Relaxed structures from a DFT study of Al on Si's site at the 30° Shockley partial in Si (Fd-3m)

They can include metastable forms and reference structures, such as a clean host or a free molecule. Learned potentials proposed many of the starting structures, and made any amorphous part.

The defect in the perfect supercell (AlSi575, charge -1), relaxed in r2SCAN:
576
Lattice="20.0042 -18.8602 0 20.0042 18.8602 0 0 0 15.3993" pbc="T T T"
Si 20.004 -16.503 0
Si 22.226 -15.717 0.001
Si 15.559 -13.359 0
Si 22.226 -13.36 0.001
Si 17.781 -12.573 0
Si 24.448 -12.574 0
Si 11.113 -10.216 0
Si 17.782 -10.216 0
Si 24.45 -10.216 0.001
Si 13.336 -9.43 0
Si 20.004 -9.43 0
Si 26.671 -9.429 -0.001
Si 13.336 -7.072 0
Si 20.003 -7.073 0
Si 26.657 -7.069 0.014
Si 8.891 -6.286 0
Si 15.558 -6.287 0
Si 22.225 -6.287 0
Si 8.891 -3.928 0
Si 15.559 -3.929 0
Si 22.228 -3.93 0
Si 4.444 -3.143 0
Si 11.113 -3.143 0
Si 17.782 -3.144 0
Si 24.451 -3.145 -0.001
Si 4.445 -0.786 0
Si 11.114 -0.785 0
Si 17.782 -0.787 0
Si 24.451 -0.787 0
Si 31.109 -0.772 0.013
Si 37.785 -0.788 -0.001
Si -0.002 -0.001 0.001
Si 6.668 0 0
Si 13.336 0.001 0
Si 20.005 0 0
Si 26.674 -0.001 -0.001
Si 33.339 0.001 -0.001
Si 6.668 2.357 0
Si 13.336 2.359 -0.001
Si 20.005 2.357 0
Si 26.673 2.357 0
Si 33.34 2.357 0.001
Si 8.891 3.145 0.001
Si 15.56 3.143 -0.001
Si 22.227 3.143 0
Si 28.895 3.146 0
Si 35.563 3.145 0
Si 8.892 5.502 -0.001
Si 15.558 5.5 -0.001
Si 22.226 5.501 0
Si 28.894 5.502 0
Si 11.114 6.295 0
Si 17.781 6.288 0
Si 24.449 6.287 0
Si 31.117 6.287 0
Si 17.779 8.646 -0.001
Si 24.449 8.645 0
Si 13.348 9.426 0.02
Si 20.002 9.431 0
Si 26.672 9.431 0
Si 13.365 11.767 0.045
Si 20.004 11.789 -0.001
Si 26.673 11.789 0
Si 15.567 12.563 0.02
Si 22.227 12.573 -0.001
Si 22.226 14.931 -0.001
Si 17.774 15.713 0
Si 18.892 -15.718 1.925
Si 18.892 -13.36 1.925
Si 25.563 -13.358 1.925
Si 14.447 -12.573 1.925
Si 21.114 -12.574 1.925
Si 14.447 -10.216 1.925
Si 21.115 -10.217 1.926
Si 27.786 -10.213 1.923
Si 10.002 -9.429 1.925
Si 16.67 -9.43 1.925
Si 23.337 -9.431 1.925
Si 10.003 -7.072 1.924
Si 16.669 -7.073 1.925
Si 23.328 -7.073 1.931
Si 30.011 -7.068 1.916
Si 12.225 -6.286 1.924
Si 18.892 -6.288 1.925
Si 25.546 -6.288 1.932
Si 32.243 -6.297 1.934
Si 5.556 -3.928 1.925
Si 12.225 -3.929 1.925
Si 18.894 -3.931 1.925
Si 25.562 -3.929 1.926
Si 32.226 -3.935 1.916
Si 7.779 -3.143 1.925
Si 14.447 -3.143 1.925
Si 21.116 -3.144 1.925
Si 27.788 -3.146 1.92
Si 34.449 -3.147 1.921
Si 1.112 -0.786 1.925
Si 7.78 -0.786 1.925
Si 14.448 -0.786 1.924
Si 21.116 -0.787 1.925
Si 27.784 -0.787 1.926
Si 34.45 -0.789 1.923
Si 3.334 0 1.925
Si 10.002 0 1.925
Si 16.671 -0.001 1.924
Si 23.339 -0.001 1.924
Si 30.002 0.015 1.932
Si 36.672 -0.002 1.924
Si 3.335 2.358 1.925
Si 10.003 2.357 1.925
Si 16.671 2.356 1.924
Si 23.339 2.357 1.925
Si 30.002 2.368 1.931
Si 36.673 2.356 1.925
Si 5.557 3.144 1.925
Si 12.225 3.145 1.925
Si 18.893 3.143 1.925
Si 25.561 3.143 1.925
Si 32.228 3.145 1.925
Si 12.225 5.501 1.924
Si 18.892 5.501 1.924
Si 25.561 5.501 1.925
Si 32.228 5.502 1.925
Si 7.781 6.289 1.924
Si 14.454 6.274 1.934
Si 21.115 6.287 1.925
Si 27.783 6.288 1.925
Si 14.452 8.624 1.931
Si 21.115 8.645 1.924
Si 27.783 8.646 1.924
Si 10.005 9.434 1.921
Si 16.67 9.43 1.927
Si 23.338 9.43 1.925
Si 16.691 11.791 1.931
Si 23.34 11.788 1.924
Si 18.907 12.572 1.934
Si 25.561 12.574 1.924
Si 18.892 14.93 1.924
Si 21.114 15.717 1.925
Si 20.004 -16.504 3.85
Si 22.227 -15.717 3.85
Si 15.558 -13.361 3.85
Si 22.227 -13.359 3.85
Si 17.78 -12.574 3.85
Si 24.45 -12.573 3.85
Si 11.113 -10.215 3.85
Si 24.451 -10.215 3.85
Si 13.335 -9.43 3.85
Si 26.674 -9.429 3.849
Si 13.335 -7.072 3.849
Si 26.673 -7.071 3.849
Si 8.892 -6.286 3.849
Si 15.557 -6.287 3.849
Si 28.899 -6.29 3.844
Si 8.891 -3.929 3.85
Si 15.559 -3.929 3.85
Si 28.897 -3.931 3.848
Si 35.561 -3.931 3.848
Si 4.446 -3.143 3.85
Si 11.114 -3.143 3.85
Si 17.782 -3.145 3.849
Si 24.451 -3.144 3.85
Si 31.121 -3.146 3.844
Si 4.446 -0.785 3.85
Si 11.114 -0.786 3.85
Si 17.782 -0.789 3.849
Si 31.116 -0.787 3.849
Si 37.784 -0.788 3.849
Si -0.001 -0.001 3.85
Si 6.668 0.001 3.85
Si 13.337 0 3.85
Si 20.005 -0.001 3.849
Si 26.672 -0.001 3.85
Si 33.339 -0.002 3.849
Si 6.669 2.359 3.85
Si 13.337 2.357 3.85
Si 20.005 2.357 3.849
Si 33.339 2.356 3.85
Si 8.892 3.145 3.85
Si 22.227 3.143 3.849
Si 35.562 3.142 3.85
Si 8.892 5.503 3.849
Si 22.227 5.501 3.849
Si 11.115 6.289 3.849
Si 24.45 6.287 3.849
Si 11.115 8.647 3.848
Si 17.782 8.644 3.85
Si 24.45 8.645 3.849
Si 13.339 9.43 3.849
Si 26.672 9.432 3.849
Si 26.674 11.789 3.848
Si 15.56 12.57 3.849
Si 22.228 14.931 3.85
Si 17.78 15.714 3.849
Si 17.78 -10.217 3.85
Si 20.003 -9.431 3.85
Si 19.999 -7.073 3.852
Si 22.22 -6.287 3.854
Si 22.227 -3.929 3.85
Si 24.449 -0.786 3.85
Si 26.672 2.357 3.85
Si 15.562 3.136 3.853
Si 28.892 3.15 3.854
Si 15.563 5.49 3.855
Si 28.893 5.506 3.852
Si 17.783 6.286 3.851
Si 31.117 6.288 3.85
Si 20.006 9.429 3.851
Si 13.332 11.791 3.858
Si 20.016 11.788 3.855
Si 22.235 12.574 3.853
Si 18.892 -15.718 5.775
Si 18.892 -13.36 5.775
Si 25.562 -13.358 5.775
Si 14.446 -12.574 5.775
Si 21.115 -12.574 5.775
Si 14.446 -10.216 5.775
Si 21.116 -10.216 5.775
Si 27.785 -10.213 5.775
Si 10.002 -9.429 5.775
Si 16.668 -9.431 5.775
Si 23.338 -9.43 5.775
Si 10.002 -7.072 5.775
Si 16.666 -7.073 5.775
Si 23.338 -7.072 5.775
Si 30.006 -7.07 5.775
Si 12.225 -6.286 5.775
Si 18.887 -6.287 5.775
Si 25.562 -6.288 5.775
Si 32.232 -6.289 5.775
Si 5.558 -3.928 5.775
Si 12.225 -3.929 5.775
Si 18.892 -3.93 5.775
Si 25.563 -3.93 5.775
Si 32.226 -3.93 5.775
Si 7.78 -3.142 5.775
Si 14.447 -3.144 5.775
Si 21.115 -3.143 5.775
Si 27.787 -3.146 5.775
Si 34.451 -3.147 5.775
Si 1.111 -0.786 5.775
Si 7.78 -0.785 5.775
Si 14.448 -0.787 5.775
Si 21.115 -0.786 5.775
Si 27.784 -0.788 5.775
Si 34.449 -0.788 5.775
Si 3.334 0 5.775
Si 10.003 0.001 5.775
Si 16.673 -0.006 5.775
Si 23.338 0 5.775
Si 30.007 -0.001 5.775
Si 36.672 -0.002 5.775
Si 16.674 2.348 5.775
Si 3.335 2.358 5.775
Si 10.003 2.359 5.775
Si 23.338 2.358 5.775
Si 30.005 2.358 5.775
Si 36.673 2.356 5.775
Si 5.557 3.145 5.775
Si 12.226 3.145 5.775
Si 18.895 3.142 5.775
Si 25.56 3.144 5.775
Si 32.228 3.143 5.775
Si 12.226 5.502 5.775
Si 18.895 5.499 5.775
Si 25.56 5.502 5.775
Si 32.228 5.5 5.775
Si 7.781 6.289 5.775
Si 14.45 6.285 5.775
Si 21.117 6.286 5.775
Si 27.781 6.293 5.775
Si 14.446 8.643 5.775
Si 21.118 8.643 5.775
Si 27.782 8.649 5.775
Si 10.005 9.432 5.775
Si 16.67 9.43 5.775
Si 23.34 9.43 5.775
Si 16.671 11.789 5.775
Si 23.348 11.788 5.775
Si 18.895 12.572 5.775
Si 25.567 12.575 5.775
Si 18.892 14.93 5.775
Si 21.115 15.716 5.775
Si 20.004 -16.503 7.7
Si 22.226 -15.717 7.7
Si 15.558 -13.36 7.699
Si 22.227 -13.359 7.7
Si 17.78 -12.574 7.699
Si 24.45 -12.573 7.7
Si 11.113 -10.215 7.7
Si 17.78 -10.217 7.699
Si 24.451 -10.215 7.7
Si 13.335 -9.429 7.7
Si 20.003 -9.431 7.699
Si 26.674 -9.429 7.701
Si 13.335 -7.072 7.7
Si 19.999 -7.073 7.697
Si 26.673 -7.071 7.7
Si 8.892 -6.286 7.7
Si 15.557 -6.287 7.7
Si 22.22 -6.287 7.696
Si 28.899 -6.29 7.705
Si 8.891 -3.929 7.7
Si 15.559 -3.929 7.7
Si 22.227 -3.929 7.699
Si 28.897 -3.931 7.702
Si 35.561 -3.931 7.702
Si 4.446 -3.143 7.7
Si 11.114 -3.143 7.7
Si 17.782 -3.145 7.7
Si 24.45 -3.144 7.7
Si 31.121 -3.146 7.705
Si 4.446 -0.785 7.7
Si 11.114 -0.786 7.7
Si 17.783 -0.788 7.701
Si 24.449 -0.786 7.699
Si 31.116 -0.787 7.7
Si 37.784 -0.788 7.7
Si -0.001 -0.001 7.7
Si 6.668 0.001 7.7
Si 13.336 0 7.7
Si 20.005 -0.001 7.7
Si 26.672 -0.001 7.7
Si 33.339 -0.002 7.701
Si 6.669 2.359 7.7
Si 13.337 2.357 7.7
Si 20.005 2.357 7.7
Si 26.672 2.357 7.699
Si 33.339 2.356 7.7
Si 8.892 3.145 7.7
Si 15.562 3.136 7.696
Si 22.227 3.143 7.7
Si 35.562 3.142 7.7
Si 28.892 3.15 7.696
Si 8.892 5.503 7.7
Si 15.563 5.49 7.694
Si 22.227 5.501 7.7
Si 28.893 5.506 7.697
Si 11.115 6.289 7.7
Si 17.783 6.286 7.699
Si 24.45 6.287 7.7
Si 31.117 6.288 7.699
Si 11.115 8.647 7.702
Si 17.782 8.644 7.7
Si 24.45 8.645 7.7
Si 13.339 9.43 7.701
Si 20.006 9.429 7.698
Si 26.672 9.432 7.7
Si 13.332 11.791 7.691
Si 20.016 11.788 7.694
Si 26.675 11.789 7.701
Si 15.56 12.571 7.701
Si 22.235 12.574 7.696
Si 22.228 14.931 7.7
Si 17.78 15.715 7.7
Si 18.892 -15.718 9.624
Si 18.892 -13.36 9.624
Si 25.562 -13.358 9.625
Si 14.447 -12.572 9.624
Si 21.114 -12.574 9.624
Si 14.447 -10.215 9.624
Si 21.115 -10.217 9.624
Si 27.786 -10.213 9.626
Si 10.002 -9.429 9.625
Si 16.67 -9.43 9.624
Si 23.336 -9.431 9.624
Si 10.003 -7.072 9.625
Si 16.669 -7.073 9.624
Si 23.328 -7.073 9.619
Si 30.011 -7.068 9.633
Si 12.225 -6.286 9.625
Si 18.892 -6.288 9.625
Si 25.545 -6.288 9.618
Si 32.244 -6.297 9.616
Si 5.556 -3.928 9.625
Si 12.225 -3.929 9.625
Si 18.894 -3.931 9.625
Si 25.562 -3.929 9.624
Si 32.226 -3.935 9.633
Si 7.779 -3.143 9.625
Si 14.447 -3.143 9.625
Si 21.116 -3.144 9.625
Si 27.788 -3.146 9.63
Si 34.449 -3.147 9.628
Si 1.112 -0.786 9.624
Si 7.78 -0.786 9.625
Si 14.448 -0.786 9.625
Si 21.116 -0.787 9.625
Si 27.784 -0.787 9.624
Si 34.45 -0.789 9.626
Si 3.334 0 9.624
Si 10.002 0 9.624
Si 16.671 -0.001 9.625
Si 23.339 -0.001 9.625
Si 30.002 0.015 9.618
Si 36.672 -0.002 9.625
Si 3.335 2.358 9.624
Si 10.003 2.357 9.624
Si 16.671 2.356 9.625
Si 23.339 2.357 9.625
Si 30.002 2.368 9.619
Si 36.673 2.356 9.624
Si 5.557 3.144 9.624
Si 12.225 3.145 9.625
Si 18.893 3.143 9.625
Si 25.561 3.143 9.625
Si 32.228 3.145 9.624
Si 12.225 5.501 9.626
Si 18.892 5.501 9.625
Si 25.561 5.501 9.625
Si 32.228 5.502 9.624
Si 7.781 6.289 9.625
Si 14.454 6.274 9.616
Si 21.115 6.287 9.625
Si 27.783 6.288 9.625
Si 14.451 8.624 9.619
Si 21.115 8.645 9.625
Si 27.783 8.646 9.625
Si 10.005 9.434 9.628
Si 16.67 9.43 9.623
Si 23.338 9.43 9.625
Si 16.69 11.791 9.619
Si 23.34 11.788 9.625
Si 18.907 12.572 9.616
Si 25.561 12.575 9.625
Si 18.892 14.93 9.625
Si 21.114 15.717 9.624
Si 20.004 -16.503 11.549
Si 22.226 -15.717 11.549
Si 15.559 -13.359 11.549
Si 22.227 -13.36 11.549
Si 17.781 -12.573 11.549
Si 24.448 -12.574 11.549
Si 11.113 -10.216 11.549
Si 17.782 -10.216 11.549
Si 24.45 -10.216 11.549
Si 13.336 -9.43 11.549
Si 20.004 -9.43 11.549
Si 13.336 -7.072 11.55
Si 20.003 -7.073 11.549
Si 26.657 -7.069 11.536
Si 8.891 -6.286 11.55
Si 15.558 -6.287 11.55
Si 22.225 -6.287 11.549
Si 8.891 -3.928 11.55
Si 15.559 -3.929 11.55
Si 22.228 -3.93 11.549
Si 4.444 -3.143 11.55
Si 11.113 -3.142 11.55
Si 17.782 -3.144 11.55
Si 4.445 -0.786 11.549
Si 11.114 -0.785 11.55
Si 17.782 -0.787 11.55
Si 24.451 -0.787 11.549
Si 31.109 -0.772 11.536
Si -0.002 -0.001 11.549
Si 6.668 0 11.549
Si 13.336 0.001 11.55
Si 20.005 0 11.55
Si 6.668 2.357 11.549
Si 20.005 2.357 11.55
Si 26.673 2.357 11.549
Si 33.34 2.357 11.549
Si 8.891 3.145 11.549
Si 22.227 3.143 11.55
Si 28.895 3.146 11.549
Si 35.563 3.145 11.549
Si 22.227 5.501 11.55
Si 28.894 5.502 11.55
Si 11.114 6.295 11.55
Si 17.78 6.288 11.549
Si 24.449 6.287 11.55
Si 31.117 6.287 11.55
Si 24.449 8.645 11.55
Si 13.348 9.426 11.53
Si 20.002 9.431 11.549
Si 26.672 9.431 11.55
Si 13.365 11.767 11.506
Si 26.673 11.789 11.55
Si 15.567 12.563 11.53
Si 22.226 14.931 11.55
Si 17.774 15.713 11.549
Si 26.671 -9.429 11.551
Si 28.873 -6.297 11.553
Si 28.903 -3.935 11.551
Si 35.556 -3.935 11.555
Si 24.451 -3.145 11.55
Si 31.12 -3.12 11.553
Si 37.785 -0.788 11.55
Si 26.674 -0.001 11.55
Si 33.339 0.001 11.551
Si 13.336 2.359 11.55
Si 15.56 3.143 11.55
Si 8.892 5.502 11.55
Si 15.558 5.5 11.55
Si 17.779 8.646 11.55
Si 11.117 8.652 11.555
Si 20.004 11.789 11.55
Si 22.227 12.573 11.55
Si 18.897 -15.711 13.474
Si 18.896 -13.355 13.474
Si 25.554 -13.369 13.474
Si 14.447 -12.573 13.474
Si 21.117 -12.571 13.474
Si 14.447 -10.216 13.474
Si 21.118 -10.214 13.474
Si 27.776 -10.235 13.474
Si 10.002 -9.429 13.474
Si 16.67 -9.43 13.474
Si 23.34 -9.429 13.474
Si 29.983 -9.434 13.474
Si 10.003 -7.072 13.474
Si 16.67 -7.073 13.474
Si 23.338 -7.071 13.474
Si 29.95 -7.092 13.474
Si 12.225 -6.286 13.474
Si 18.892 -6.288 13.474
Si 25.561 -6.288 13.474
Al 32.229 -6.287 13.475
Si 5.556 -3.928 13.474
Si 12.225 -3.929 13.474
Si 18.894 -3.93 13.474
Si 25.564 -3.93 13.474
Si 32.228 -3.87 13.474
Si 7.779 -3.142 13.474
Si 14.448 -3.143 13.474
Si 21.116 -3.144 13.474
Si 27.789 -3.147 13.474
Si 34.447 -3.12 13.474
Si 1.109 -0.789 13.474
Si 7.78 -0.785 13.474
Si 14.448 -0.786 13.474
Si 21.117 -0.787 13.474
Si 27.786 -0.788 13.474
Si 34.467 -0.773 13.474
Si 3.33 -0.003 13.474
Si 10.002 0.002 13.474
Si 16.671 -0.001 13.474
Si 23.34 -0.001 13.474
Si 30.008 0.002 13.474
Si 36.682 0.014 13.474
Si 3.331 2.353 13.474
Si 10.003 2.359 13.474
Si 16.671 2.356 13.474
Si 23.339 2.357 13.474
Si 30.005 2.358 13.474
Si 36.681 2.367 13.474
Si 5.552 3.137 13.474
Si 12.225 3.147 13.474
Si 18.893 3.144 13.474
Si 25.562 3.143 13.474
Si 32.229 3.143 13.474
Si 12.225 5.505 13.474
Si 18.892 5.502 13.474
Si 25.561 5.501 13.474
Si 32.229 5.5 13.474
Si 7.768 6.274 13.475
Si 14.448 6.294 13.474
Si 21.115 6.287 13.474
Si 27.783 6.289 13.474
Si 21.114 8.645 13.474
Si 27.783 8.646 13.474
Si 14.441 8.651 13.474
Si 16.666 9.433 13.475
Si 23.337 9.431 13.474
Si 16.661 11.791 13.474
Si 23.34 11.788 13.474
Si 18.886 12.57 13.474
Si 25.561 12.574 13.474
Si 18.888 14.928 13.474
Si 21.111 15.714 13.474
Si 28.873 -6.297 15.395
Si 28.903 -3.935 15.397
Si 35.556 -3.936 15.393
Si 31.119 -3.119 15.395
Si 11.117 8.653 15.393
